Relaxed structures from a DFT study of Mg on Si's site in a stack of amorphous SiO2 between Ru(0001) electrodes with 1.1 more O per nm²

They can include metastable forms and reference structures, such as a clean host or a free molecule. Learned potentials proposed many of the starting structures, and made any amorphous part.

A periodic cell (MgO74Ru75Si35), relaxed in r2SCAN:
185
Lattice="9.7515 0 0 0.3751 9.7442 0 0.5397 -0.2174 29.5115" pbc="T T T"
Ru 9.407 0.387 0.026
Ru 7.516 2.403 0.014
Ru 3.04 3.709 0
Ru 5.66 4.337 0.011
Ru 1.205 5.65 0.011
Ru 6.415 6.896 0.024
Ru 9.047 7.591 0.037
Ru 1.902 8.274 0.046
Ru 4.545 8.819 0.013
Ru 7.168 9.502 0.044
Ru 3.771 0.648 2.036
Ru 6.395 1.306 2.031
Ru 1.897 2.605 2.026
Ru 4.519 3.236 2.036
Ru 5.284 5.845 2.047
Ru 1.149 0.011 2.069
Ru 9.038 1.946 2.066
Ru 7.149 3.899 2.052
Ru 9.775 4.533 2.058
Ru 2.657 5.186 2.072
Ru 7.895 6.495 2.056
Ru 0.747 7.124 2.099
Ru 3.42 7.78 2.078
Ru 6.035 8.437 2.072
Ru 8.666 9.088 2.066
Ru 9.407 0.431 4.208
Ru 2.286 1.085 4.209
Ru 4.913 1.712 4.203
Ru 7.532 2.376 4.195
Ru 0.406 3.016 4.225
Ru 3.029 3.668 4.202
Ru 5.648 4.315 4.182
Ru 8.284 4.979 4.197
Ru 1.164 5.61 4.195
Ru 3.788 6.271 4.208
Ru 6.409 6.912 4.197
Ru 9.033 7.572 4.214
Ru 1.911 8.223 4.196
Ru 4.539 8.868 4.205
Ru 7.155 9.527 4.194
Ru 4.524 3.226 6.349
Ru 7.905 6.468 6.309
Ru 0.789 7.129 6.343
Ru 3.413 7.783 6.343
Ru 8.662 9.094 6.311
Ru 1.152 -0.012 6.368
Ru 3.777 0.637 6.351
Ru 6.398 1.272 6.351
Ru 9.044 1.92 6.37
Ru 1.911 2.58 6.351
Ru 7.159 3.897 6.364
Ru 9.763 4.527 6.357
Ru 2.66 5.171 6.354
Ru 5.282 5.829 6.36
Ru 6.038 8.423 6.394
Ru 2.248 1.08 8.409
Ru 4.933 1.691 8.407
Ru 7.516 2.431 8.392
Ru 0.406 3.033 8.414
Ru 3.021 3.659 8.401
Ru 5.597 4.255 8.394
Ru 1.184 5.606 8.383
Ru 3.795 6.277 8.408
Ru 9.09 7.611 8.391
Ru 1.929 8.186 8.404
Ru 4.56 8.852 8.411
Ru 9.432 0.421 8.462
Ru 8.32 4.834 8.456
Ru 6.297 6.901 8.469
Ru 7.083 9.551 8.472
O 7.942 6.413 9.575
O 8.573 9.096 9.764
Mg 8.351 7.57 11.233
O 10.168 7.347 11.678
O 6.696 7.072 11.921
O 5.328 9.161 12.593
O 4.243 6.734 13.005
Si 5.643 7.575 12.961
Si 0.869 6.955 13.136
O 2.531 0.627 13.15
O 1.892 5.668 13.181
Si 4.118 0.378 13.565
O 4.92 1.745 13.889
O 4.187 4.289 13.947
Si 3.363 5.693 13.868
O 9.251 6.674 14.006
O 1.589 8.157 13.983
Si 2.429 9.417 14.439
O 6.188 7.53 14.494
O 7.921 4.381 14.668
O 0.419 2.709 14.764
Si 4.421 2.967 14.846
O 4.016 9.212 14.875
Si 8.644 5.812 15.201
O 3.048 6.123 15.403
O 3.007 2.533 15.461
Si 9.041 3.562 15.529
O 1.322 0.489 15.628
Si 1.524 2.085 15.795
O 9.769 4.967 16.039
O 5.438 3.139 16.099
Si 6.34 7.4 16.076
O 7.737 6.607 16.258
O 8.545 2.66 16.807
Si 3.517 6.605 16.841
O 5.15 6.584 16.836
O 6.503 8.848 16.768
O 3.036 8.117 17.199
O 1.268 2.633 17.311
Si 5.656 2.838 17.679
O 6.34 1.399 17.975
O 2.826 5.723 18.033
Si 9.592 2.817 18.071
Si 5.898 -0.133 18.161
O 6.597 3.948 18.349
O 4.222 2.93 18.434
O 4.345 -0.08 18.578
Si 3.398 8.772 18.633
O 9.209 4.256 18.729
O 1.826 0.001 19.038
O 9.647 1.745 19.291
Si 7.713 4.615 19.272
O 7.333 6.18 19.261
O 7.054 8.852 19.357
Si 2.886 6.093 19.626
O 3.668 7.532 19.68
Si 3.712 3.205 19.933
Si 1.262 1.174 19.979
Si 7.551 7.528 20.111
O 2.319 2.401 20.178
O 3.563 4.785 20.278
O 9.132 7.663 20.344
O 1.566 6.361 20.515
O 7.707 4.008 20.782
O 4.866 2.743 20.994
O 0.915 0.454 21.373
Si 10.078 6.884 21.39
O 6.827 7.296 21.555
O 9.394 5.582 22.082
Si 8.489 4.243 22.165
O 3.663 1.047 22.452
Si 4.702 2.286 22.518
O 10.297 7.965 22.58
O 9.386 2.968 22.653
Si 1.324 9.377 22.751
Si 6.732 7.91 23.038
O 7.783 9.174 23.107
O 6.028 1.681 23.207
O 7.347 4.401 23.295
O 5.251 8.511 23.256
O 2.723 8.774 23.282
O 4.138 3.49 23.455
Si 4.079 9.565 23.499
O 0.574 0.771 23.864
Si 6.977 0.684 24.045
Si 9.528 2.167 24.066
O 6.972 6.8 24.202
O 8.103 1.655 24.639
Si 7.058 5.236 24.635
Si 4.196 4.131 24.934
O 3.801 0.55 24.951
O 3.215 5.391 25.092
O 10.13 3.175 25.194
O 6.296 -0.113 25.269
O 5.688 4.65 25.281
O 8.212 4.98 25.733
O 3.663 2.996 26.01
Si 9.618 4.344 26.231
O 0.901 5.6 26.241
Si 3.817 1.429 26.287
O 2.688 7.666 26.303
Si 2.45 6.042 26.365
Si 6.329 9.523 26.823
O 5.252 1.269 27.122
O 2.715 0.594 27.192
O 5.036 8.53 27.198
Si 3.33 8.648 27.452
O 7.668 9.149 27.574
O 9.465 3.702 27.724
O 3.026 5.445 27.779
Ru 2.775 0.88 29.492
Ru 5.424 1.541 29.474
Ru 0.903 2.856 29.485
Ru 8.827 4.734 29.486
Ru 4.282 6.017 29.497

A periodic cell (MgO74Ru75Si35), relaxed in r2SCAN:
185
Lattice="9.7515 0 0 0.3751 9.7442 0 0.5397 -0.2174 29.5115" pbc="T T T"
Ru 9.42 0.571 0.041
Ru 7.533 2.589 0.025
Ru 3.051 3.899 0.001
Ru 5.675 4.525 0.028
Ru 1.209 5.828 0.031
Ru 3.749 6.412 0.007
Ru 6.431 7.086 0.047
Ru 4.55 8.997 0.042
Ru 9.055 7.767 0.053
Ru 1.914 8.437 0.082
Ru 7.178 9.683 0.064
Ru 3.783 0.838 2.043
Ru 6.406 1.496 2.045
Ru 1.913 2.789 2.029
Ru 4.532 3.426 2.036
Ru 1.159 0.198 2.087
Ru 9.045 2.133 2.076
Ru 7.163 4.088 2.07
Ru 9.788 4.725 2.073
Ru 2.668 5.374 2.096
Ru 5.295 6.028 2.066
Ru 7.905 6.68 2.081
Ru 0.749 7.309 2.118
Ru 3.43 7.968 2.105
Ru 6.054 8.625 2.093
Ru 8.677 9.276 2.091
Ru 6.795 -0.017 4.231
Ru 9.426 0.636 4.212
Ru 2.304 1.287 4.203
Ru 4.924 1.922 4.199
Ru 7.546 2.564 4.232
Ru 0.426 3.222 4.237
Ru 3.049 3.865 4.214
Ru 5.662 4.52 4.216
Ru 8.305 5.171 4.232
Ru 1.176 5.81 4.216
Ru 3.804 6.467 4.225
Ru 6.413 7.109 4.235
Ru 9.051 7.771 4.242
Ru 1.92 8.419 4.221
Ru 4.547 9.079 4.211
Ru 6.397 1.494 6.345
Ru 1.936 2.786 6.345
Ru 7.913 6.688 6.349
Ru 1.172 0.196 6.361
Ru 3.799 0.845 6.382
Ru 9.05 2.137 6.37
Ru 4.547 3.434 6.382
Ru 7.15 4.092 6.363
Ru 9.811 4.755 6.374
Ru 2.66 5.385 6.388
Ru 5.292 6.023 6.367
Ru 0.816 7.322 6.351
Ru 3.427 7.996 6.363
Ru 6.037 8.638 6.367
Ru 8.677 9.31 6.353
Ru 9.464 0.608 8.402
Ru 2.312 1.287 8.415
Ru 4.931 1.942 8.417
Ru 3.037 3.871 8.424
Ru 5.603 4.528 8.433
Ru 1.216 5.872 8.444
Ru 3.801 6.47 8.416
Ru 9.023 7.808 8.402
Ru 1.922 8.449 8.421
Ru 4.488 9.075 8.425
Ru 7.194 9.671 8.446
Ru 7.589 2.621 8.461
Ru 0.374 3.252 8.476
Ru 8.3 5.075 8.454
Ru 6.488 7.163 8.452
O 8.675 3.665 9.845
O 7.627 8.226 9.869
Mg 8.189 6.933 11.266
O 10.043 6.901 11.601
O 6.538 6.478 11.957
O 5.376 8.788 12.594
O 2.579 0.33 13.027
O 4.088 6.453 12.998
Si 5.552 7.17 12.958
Si 0.783 6.651 13.085
O 1.772 5.349 13.23
Si 4.145 0.053 13.513
O 1.54 7.908 13.802
O 4.925 1.435 13.867
O 4.092 3.993 13.937
Si 3.257 5.393 13.886
O 9.166 6.482 13.997
Si 2.398 9.144 14.301
O 6.092 7.122 14.492
O 7.895 4.158 14.646
O 0.422 2.505 14.714
Si 4.4 2.666 14.812
O 3.96 8.906 14.805
Si 8.588 5.594 15.195
O 3.008 2.177 15.436
O 2.99 5.867 15.417
O 1.249 0.217 15.466
Si 9.04 3.349 15.484
Si 1.496 1.798 15.722
O 9.747 4.76 16.001
O 5.417 2.916 16.055
Si 6.267 7.12 16.076
O 7.688 6.368 16.278
O 6.406 8.613 16.68
O 8.541 2.44 16.757
Si 3.453 6.38 16.849
O 5.088 6.328 16.876
O 1.252 2.332 17.247
O 3.005 7.909 17.187
Si 5.664 2.641 17.638
O 6.321 1.181 17.895
Si 9.591 2.58 18.02
O 2.733 5.532 18.047
Si 6.239 9.397 18.076
O 6.628 3.73 18.325
O 4.239 2.765 18.408
O 4.7 9.472 18.542
Si 3.388 8.564 18.619
O 9.232 4.028 18.68
O 2.187 9.512 19.074
Si 7.748 4.401 19.25
O 7.058 8.63 19.238
O 9.639 1.527 19.255
O 7.382 5.97 19.277
Si 2.855 5.915 19.633
O 3.689 7.323 19.653
Si 3.708 3.028 19.901
Si 1.254 0.984 19.964
O 2.321 2.206 20.117
Si 7.559 7.36 20.072
O 3.521 4.597 20.27
O 9.132 7.548 20.339
O 1.568 6.24 20.549
O 7.76 3.81 20.768
O 4.865 2.595 20.972
O 0.894 0.344 21.392
Si 10.07 6.779 21.399
O 6.806 7.219 21.513
O 9.369 5.481 22.074
Si 8.498 4.121 22.161
O 3.609 1.019 22.499
Si 4.687 2.227 22.519
O 10.29 7.857 22.594
O 9.416 2.883 22.695
Si 1.309 9.276 22.774
Si 6.716 7.845 22.993
O 7.769 9.107 23.087
O 5.997 1.606 23.226
O 5.245 8.473 23.216
O 7.334 4.307 23.266
O 2.72 8.691 23.295
O 4.166 3.489 23.409
Si 4.064 9.508 23.509
O 0.559 0.668 23.893
Si 6.963 0.605 24.043
Si 9.53 2.075 24.104
O 6.955 6.726 24.148
O 8.088 1.577 24.64
Si 7.073 5.169 24.597
Si 4.215 4.115 24.899
O 3.796 0.474 24.968
O 3.278 5.406 25.096
O 10.121 3.078 25.25
O 5.719 4.579 25.273
O 6.669 9.547 25.272
O 8.255 4.952 25.674
O 3.628 2.979 25.938
Si 9.637 4.31 26.229
O 0.955 5.538 26.221
Si 3.811 1.425 26.258
O 2.707 7.663 26.327
Si 2.49 6.033 26.37
Si 5.954 -0.189 26.831
O 5.26 1.312 27.067
O 2.711 0.63 27.195
O 5.034 8.581 27.252
Si 3.318 8.682 27.466
O 7.668 9.224 27.603
O 9.441 3.756 27.756
O 3.057 5.465 27.806
Ru 2.79 1.047 29.498
Ru 5.432 1.72 29.477
Ru 0.9 3.016 29.505
Ru 8.842 4.921 29.499

A periodic cell (MgO74Ru75Si35), relaxed in r2SCAN:
185
Lattice="9.7515 0 0 0.3751 9.7442 0 0.5397 -0.2174 29.5115" pbc="T T T"
Ru 9.367 0.485 0.008
Ru 1.16 5.743 -0.002
Ru 6.375 6.995 0.014
Ru 9.009 7.679 0.022
Ru 1.863 8.361 0.041
Ru 4.503 8.909 0.008
Ru 7.131 9.592 0.037
Ru 3.731 0.746 2.016
Ru 6.354 1.402 2.01
Ru 8.996 2.041 2.041
Ru 1.862 2.7 2.001
Ru 4.48 3.338 2.002
Ru 7.109 3.997 2.033
Ru 9.736 4.638 2.046
Ru 5.245 5.94 2.031
Ru 7.854 6.594 2.05
Ru 1.105 0.108 2.056
Ru 2.613 5.283 2.062
Ru 0.701 7.216 2.083
Ru 3.377 7.879 2.069
Ru 5.999 8.53 2.067
Ru 8.625 9.185 2.063
Ru 9.373 0.54 4.18
Ru 2.252 1.191 4.179
Ru 4.868 1.827 4.162
Ru 7.496 2.474 4.176
Ru 0.374 3.119 4.188
Ru 2.992 3.772 4.181
Ru 5.612 4.426 4.171
Ru 8.242 5.073 4.192
Ru 1.125 5.718 4.196
Ru 3.749 6.371 4.193
Ru 6.357 7.019 4.205
Ru 8.996 7.673 4.222
Ru 1.867 8.328 4.183
Ru 4.491 8.981 4.183
Ru 7.112 9.629 4.194
Ru 1.11 0.077 6.337
Ru 3.748 0.75 6.329
Ru 6.362 1.406 6.318
Ru 8.989 2.039 6.336
Ru 1.872 2.697 6.329
Ru 4.485 3.335 6.346
Ru 7.089 3.977 6.306
Ru 9.734 4.63 6.327
Ru 2.624 5.287 6.345
Ru 5.237 5.924 6.341
Ru 7.853 6.578 6.321
Ru 0.766 7.231 6.315
Ru 3.36 7.888 6.336
Ru 5.985 8.537 6.341
Ru 8.613 9.209 6.317
Ru 9.394 0.551 8.375
Ru 2.256 1.186 8.379
Ru 4.873 1.833 8.38
Ru 7.503 2.492 8.374
Ru 0.368 3.076 8.376
Ru 3.002 3.767 8.39
Ru 5.604 4.41 8.383
Ru 8.286 5.013 8.409
Ru 1.049 5.739 8.409
Ru 3.763 6.374 8.387
Ru 6.335 7.097 8.448
Ru 8.992 7.641 8.446
Ru 1.882 8.354 8.398
Ru 4.443 8.975 8.382
Ru 7.139 9.589 8.408
O 9.287 6.044 9.809
O 7.534 8.18 9.81
Mg 8.429 7.112 11.354
O 10.19 7.536 11.932
O 6.749 6.658 12.047
O 5.515 8.923 12.727
O 4.237 6.606 13.032
Si 5.719 7.298 13.036
O 2.679 0.381 13.238
O 1.871 5.606 13.248
Si 0.91 6.954 13.313
Si 4.275 0.171 13.651
O 5.017 1.591 13.91
O 4.188 4.124 13.864
Si 3.369 5.541 13.88
O 9.272 6.629 14.141
O 1.719 7.997 14.271
O 6.2 7.184 14.587
Si 2.588 9.276 14.603
O 8.007 4.263 14.68
O 0.519 2.586 14.786
Si 4.493 2.848 14.814
O 4.184 9.088 15.02
Si 8.684 5.689 15.283
O 3.103 2.43 15.487
Si 9.13 3.441 15.531
O 3.153 5.88 15.454
O 1.463 0.403 15.738
Si 1.624 2.003 15.843
O 5.506 3.089 16.065
O 9.843 4.841 16.069
Si 6.365 7.193 16.171
O 7.759 6.397 16.39
O 8.623 2.549 16.813
O 6.567 8.684 16.757
Si 3.528 6.441 16.889
O 5.16 6.455 16.982
O 3.015 7.96 17.192
O 1.347 2.588 17.341
Si 5.704 2.753 17.642
O 6.345 1.286 17.901
Si 9.656 2.75 18.078
O 2.792 5.596 18.078
Si 6.294 9.498 18.114
O 6.664 3.831 18.339
O 4.278 2.867 18.414
O 4.733 9.538 18.505
Si 3.408 8.653 18.604
O 9.255 4.185 18.739
O 1.853 -0.105 19.035
O 9.696 1.669 19.289
Si 7.752 4.528 19.271
O 7.347 6.088 19.283
O 7.068 8.77 19.34
Si 2.893 5.998 19.659
O 3.681 7.433 19.674
Si 3.759 3.125 19.913
Si 1.308 1.085 19.966
Si 7.569 7.454 20.103
O 2.379 2.3 20.154
O 3.588 4.694 20.301
O 9.153 7.586 20.34
O 1.593 6.282 20.573
O 7.742 3.924 20.783
O 4.913 2.665 20.978
O 0.944 0.395 21.372
Si 10.087 6.824 21.408
O 6.841 7.254 21.551
O 9.389 5.534 22.107
Si 8.495 4.188 22.172
O 3.664 1.025 22.459
Si 4.715 2.254 22.51
O 10.296 7.919 22.59
O 9.396 2.924 22.679
Si 1.331 9.328 22.753
Si 6.738 7.878 23.026
O 7.787 9.142 23.108
O 6.027 1.653 23.229
O 5.259 8.486 23.24
O 7.334 4.355 23.284
O 2.734 8.729 23.282
O 4.151 3.484 23.419
Si 4.083 9.533 23.491
O 0.58 0.721 23.869
Si 6.978 0.647 24.051
Si 9.535 2.116 24.084
O 6.971 6.766 24.191
Si 7.054 5.202 24.617
O 8.109 1.605 24.656
O 3.795 0.513 24.946
Si 4.192 4.122 24.901
O 3.223 5.392 25.075
O 10.13 3.123 25.222
O 6.284 -0.15 25.268
O 5.684 4.623 25.271
O 8.213 4.949 25.711
O 3.634 2.988 25.963
Si 9.614 4.319 26.222
O 0.905 5.569 26.222
Si 3.796 1.427 26.258
Si 2.448 6.034 26.346
O 2.673 7.661 26.294
Si 6.302 9.529 26.819
O 5.233 1.283 27.094
O 2.686 0.613 27.171
O 5.002 8.552 27.211
Si 3.289 8.666 27.437
O 7.637 9.153 27.579
O 9.434 3.721 27.733
O 3.015 5.451 27.775
Ru 5.381 1.633 29.447
Ru 2.734 0.966 29.471
Ru 8.018 2.283 29.505
Ru 0.852 2.934 29.472
Ru 3.54 3.593 29.483
Ru 6.163 4.218 29.502
Ru 8.794 4.834 29.472
Ru 4.242 6.111 29.486

A periodic cell (MgO74Ru75Si35), relaxed in r2SCAN:
185
Lattice="9.7515 0 0 0.3751 9.7442 0 0.5397 -0.2174 29.5115" pbc="T T T"
Ru 2.12 1.085 0.025
Ru 4.77 1.742 0.016
Ru 0.24 3.049 0.021
Ru 8.182 4.94 0.014
Ru 3.629 6.22 0.042
Ru 9.294 0.378 0.081
Ru 7.394 2.383 0.071
Ru 2.925 3.698 0.052
Ru 5.543 4.32 0.066
Ru 1.088 5.634 0.059
Ru 6.291 6.877 0.079
Ru 8.93 7.573 0.089
Ru 1.789 8.266 0.081
Ru 4.434 8.804 0.062
Ru 7.052 9.486 0.109
Ru 1.028 -0.006 2.115
Ru 3.648 0.632 2.093
Ru 6.27 1.286 2.09
Ru 8.919 1.93 2.118
Ru 1.775 2.586 2.078
Ru 4.399 3.223 2.088
Ru 7.026 3.886 2.102
Ru 9.653 4.524 2.111
Ru 2.529 5.172 2.131
Ru 5.159 5.823 2.103
Ru 7.774 6.476 2.116
Ru 0.627 7.103 2.141
Ru 3.298 7.767 2.126
Ru 5.912 8.418 2.13
Ru 8.544 9.07 2.125
Ru 7.404 2.357 4.235
Ru 6.27 6.9 4.249
Ru 1.786 8.207 4.246
Ru 9.281 0.415 4.259
Ru 2.154 1.068 4.264
Ru 4.783 1.7 4.26
Ru 0.282 2.995 4.271
Ru 2.901 3.652 4.259
Ru 5.525 4.302 4.253
Ru 8.156 4.952 4.267
Ru 1.033 5.597 4.274
Ru 3.653 6.251 4.261
Ru 8.905 7.559 4.277
Ru 4.41 8.856 4.257
Ru 7.028 9.504 4.26
Ru 1.008 -0.037 6.437
Ru 3.647 0.617 6.403
Ru 6.273 1.247 6.426
Ru 8.905 1.904 6.44
Ru 1.774 2.571 6.417
Ru 4.391 3.22 6.415
Ru 7.006 3.854 6.381
Ru 9.641 4.501 6.395
Ru 2.527 5.156 6.413
Ru 5.141 5.809 6.416
Ru 7.745 6.449 6.395
Ru 0.667 7.113 6.39
Ru 3.274 7.768 6.403
Ru 5.91 8.416 6.448
Ru 8.513 9.09 6.361
Ru 7.379 2.405 8.449
Ru 8.915 7.458 8.429
Ru 9.325 0.446 8.537
Ru 2.129 1.063 8.468
Ru 4.796 1.681 8.466
Ru 0.273 2.932 8.474
Ru 2.908 3.653 8.462
Ru 5.512 4.279 8.458
Ru 8.187 4.975 8.487
Ru 0.953 5.628 8.492
Ru 3.629 6.242 8.462
Ru 6.18 6.856 8.486
Ru 1.842 8.196 8.477
Ru 4.418 8.863 8.465
Ru 6.948 9.517 8.539
O 8.518 9.003 9.722
O 9.203 6.01 9.914
Mg 8.689 7.434 11.292
O 6.877 7.122 11.715
O 0.746 7.725 11.787
O 5.484 9.169 12.539
Si 5.855 7.583 12.825
O 4.469 6.726 12.911
O 2.097 5.755 13.109
O 2.682 0.562 13.221
Si 1.114 7.076 13.171
Si 4.29 0.351 13.56
O 4.387 4.278 13.818
Si 3.578 5.693 13.777
O 5.072 1.733 13.861
O 9.412 6.653 13.853
O 1.78 8.118 14.242
O 6.438 7.516 14.351
O 8.089 4.38 14.583
Si 2.651 9.403 14.569
O 0.57 2.672 14.733
Si 4.585 2.989 14.778
O 4.265 9.198 14.908
Si 8.819 5.817 15.087
O 3.292 6.053 15.334
O 3.153 2.631 15.394
Si 9.204 3.569 15.463
O 1.581 0.534 15.734
Si 1.702 2.143 15.788
O 9.951 4.983 15.927
Si 6.541 7.436 15.952
O 5.574 3.169 16.054
O 7.926 6.619 16.152
O 6.737 8.884 16.638
O 5.338 6.67 16.744
O 8.7 2.707 16.763
Si 3.705 6.595 16.767
O 3.122 8.078 17.118
O 1.427 2.74 17.281
Si 5.789 2.845 17.631
O 6.476 1.404 17.902
Si 9.74 2.877 18.029
O 3.045 5.701 17.968
Si 6.414 9.609 18.038
O 6.737 3.949 18.293
O 4.467 -0.097 18.376
O 4.374 2.927 18.424
Si 3.517 8.772 18.531
O 9.332 4.307 18.695
O 1.973 0.017 18.983
O 9.791 1.775 19.221
Si 7.824 4.619 19.243
O 7.388 6.168 19.263
O 7.131 8.838 19.267
Si 3.028 6.106 19.559
O 3.804 7.551 19.598
Si 1.392 1.186 19.923
Si 3.841 3.218 19.914
O 2.446 2.412 20.137
Si 7.629 7.541 20.065
O 3.681 4.801 20.246
O 9.219 7.656 20.251
O 1.683 6.395 20.415
O 7.822 3.972 20.736
O 4.955 2.754 21.016
O 1.017 0.473 21.314
Si 10.177 6.886 21.294
O 6.92 7.369 21.525
O 9.502 5.576 21.986
Si 8.573 4.255 22.128
O 3.708 1.06 22.454
Si 4.734 2.308 22.538
O 10.361 7.977 22.483
O 9.446 2.992 22.678
Si 1.379 9.39 22.692
Si 6.788 7.941 23.023
O 7.82 9.212 23.143
O 7.398 4.454 23.22
O 5.3 8.529 23.244
O 6.035 1.716 23.29
O 2.765 8.78 23.255
O 4.121 3.514 23.442
Si 3.743 -0.172 23.496
O 0.594 0.764 23.813
Si 6.997 0.703 24.098
Si 9.568 2.162 24.075
O 7.016 6.814 24.174
Si 7.088 5.241 24.585
O 8.144 1.665 24.663
Si 4.206 4.136 24.931
O 3.81 0.532 24.962
O 3.231 5.393 25.146
O 10.168 3.143 25.233
O 5.712 4.653 25.216
O 6.318 -0.101 25.321
O 8.227 4.949 25.687
O 3.69 2.987 26
Si 9.612 4.318 26.245
Si 3.799 1.419 26.297
O 0.888 5.578 26.255
Si 2.431 6.026 26.406
O 2.649 7.652 26.355
Si 6.291 9.508 26.862
O 2.675 0.596 27.191
O 5.214 1.252 27.165
O 4.988 8.523 27.227
Si 3.282 8.657 27.489
O 7.607 9.113 27.643
O 9.414 3.713 27.75
O 2.962 5.422 27.836

A periodic cell (MgO74Ru75Si35), relaxed in r2SCAN:
185
Lattice="9.7515 0 0 0.3751 9.7442 0 0.5397 -0.2174 29.5115" pbc="T T T"
Ru 9.421 0.534 0.026
Ru 7.536 2.548 0.009
Ru 5.677 4.49 0.008
Ru 1.214 5.794 0.015
Ru 6.431 7.052 0.028
Ru 9.063 7.734 0.038
Ru 4.556 8.963 0.026
Ru 1.917 8.407 0.064
Ru 7.18 9.648 0.053
Ru 3.785 0.802 2.037
Ru 6.414 1.458 2.032
Ru 1.919 2.752 2.019
Ru 4.538 3.392 2.025
Ru 7.162 4.05 2.049
Ru 5.3 5.992 2.042
Ru 1.16 0.164 2.077
Ru 9.047 2.094 2.064
Ru 9.792 4.689 2.057
Ru 2.67 5.338 2.076
Ru 7.91 6.647 2.065
Ru 0.755 7.271 2.099
Ru 3.433 7.931 2.084
Ru 6.057 8.588 2.081
Ru 8.679 9.243 2.079
Ru 9.429 0.596 4.215
Ru 2.308 1.249 4.199
Ru 4.923 1.878 4.184
Ru 7.547 2.531 4.208
Ru 0.435 3.181 4.201
Ru 3.051 3.829 4.201
Ru 5.669 4.479 4.193
Ru 8.305 5.131 4.193
Ru 1.177 5.776 4.206
Ru 3.805 6.431 4.203
Ru 6.417 7.075 4.221
Ru 9.055 7.727 4.225
Ru 1.924 8.38 4.196
Ru 4.549 9.042 4.194
Ru 7.17 9.686 4.236
Ru 1.188 0.14 6.336
Ru 6.414 1.464 6.346
Ru 1.926 2.752 6.34
Ru 7.155 4.062 6.319
Ru 9.796 4.701 6.35
Ru 5.284 5.982 6.348
Ru 7.924 6.635 6.345
Ru 0.822 7.301 6.335
Ru 6.031 8.59 6.336
Ru 8.676 9.253 6.341
Ru 3.808 0.8 6.369
Ru 9.057 2.11 6.351
Ru 4.555 3.395 6.358
Ru 2.674 5.35 6.362
Ru 3.424 7.952 6.361
Ru 9.413 0.661 8.444
Ru 2.301 1.241 8.398
Ru 4.876 1.898 8.406
Ru 7.572 2.492 8.443
Ru 0.464 3.227 8.396
Ru 3.057 3.825 8.402
Ru 5.698 4.483 8.399
Ru 8.299 5.073 8.384
Ru 1.162 5.809 8.409
Ru 3.796 6.417 8.4
Ru 6.474 7.11 8.425
Ru 9.024 7.662 8.405
Ru 1.94 8.401 8.403
Ru 4.501 9.047 8.413
Ru 6.863 -0.06 8.54
O 7.979 1.102 9.814
O 7.62 8.103 9.84
Mg 8.209 7.143 11.436
O 10.068 7.068 11.698
O 6.57 6.543 12.043
O 5.39 8.841 12.661
O 4.088 6.514 13.036
Si 5.556 7.222 13.022
O 2.588 0.375 13.104
Si 0.8 6.747 13.169
O 1.768 5.425 13.277
Si 4.16 0.112 13.574
O 4.939 1.5 13.898
O 4.096 4.049 13.948
Si 3.261 5.449 13.92
O 1.569 7.959 13.944
O 9.163 6.565 14.052
Si 2.427 9.21 14.402
O 6.072 7.158 14.562
O 7.919 4.217 14.672
O 0.454 2.571 14.754
Si 4.417 2.735 14.838
O 3.996 8.985 14.887
Si 8.595 5.654 15.239
O 3.034 2.251 15.485
Si 9.064 3.412 15.515
O 3.015 5.896 15.461
O 1.279 0.296 15.557
Si 1.523 1.88 15.78
O 9.763 4.827 16.035
O 5.439 2.989 16.075
Si 6.267 7.158 16.142
O 7.688 6.404 16.331
O 6.42 8.653 16.733
O 8.562 2.503 16.787
Si 3.455 6.418 16.895
O 5.089 6.371 16.949
O 3.004 7.951 17.215
O 1.273 2.434 17.295
Si 5.667 2.699 17.658
O 6.316 1.236 17.916
Si 9.601 2.657 18.056
O 2.72 5.577 18.086
Si 6.241 9.452 18.118
O 6.632 3.783 18.344
O 4.239 2.824 18.421
Si 3.382 8.615 18.643
O 4.699 9.518 18.575
O 9.232 4.102 18.712
O 2.183 9.575 19.076
O 9.643 1.595 19.283
Si 7.741 4.467 19.269
O 7.367 6.034 19.284
O 7.062 8.7 19.289
Si 2.852 5.961 19.671
O 3.669 7.379 19.687
Si 3.714 3.079 19.919
Si 1.258 1.039 19.982
O 2.328 2.258 20.142
Si 7.558 7.411 20.098
O 3.536 4.647 20.299
O 9.134 7.578 20.361
O 1.565 6.266 20.591
O 7.744 3.875 20.786
O 4.875 2.634 20.98
O 0.899 0.379 21.401
Si 10.065 6.813 21.431
O 6.807 7.242 21.535
O 9.359 5.52 22.112
Si 8.486 4.161 22.18
O 3.626 1.034 22.49
Si 4.696 2.249 22.523
O 10.284 7.898 22.617
O 9.403 2.911 22.69
Si 1.313 9.312 22.783
Si 6.72 7.87 23.014
O 7.773 9.131 23.094
O 6.01 1.633 23.224
O 5.246 8.491 23.231
O 7.325 4.331 23.288
O 2.723 8.72 23.298
O 4.164 3.498 23.421
Si 4.069 9.531 23.511
O 0.571 0.707 23.899
Si 6.969 0.633 24.046
Si 9.531 2.108 24.102
O 6.958 6.753 24.17
O 8.095 1.602 24.647
Si 7.062 5.195 24.617
Si 4.206 4.131 24.908
O 3.8 0.505 24.965
O 3.253 5.413 25.082
O 10.125 3.118 25.236
O 6.294 -0.169 25.27
O 5.702 4.613 25.287
O 8.238 4.968 25.698
O 3.634 2.996 25.957
Si 9.633 4.336 26.227
O 0.934 5.577 26.213
Si 3.814 1.439 26.267
O 2.701 7.682 26.304
Si 2.475 6.054 26.354
Si 5.954 -0.191 26.829
O 5.262 1.311 27.08
O 2.713 0.634 27.193
O 5.032 8.578 27.234
Si 3.319 8.684 27.454
O 7.668 9.201 27.591
O 9.458 3.755 27.745
O 3.043 5.478 27.783
Ru 2.793 1.014 29.491
Ru 5.434 1.686 29.464
Ru 0.908 2.987 29.488
Ru 3.593 3.642 29.502
Ru 8.844 4.883 29.485
Ru 4.293 6.159 29.496
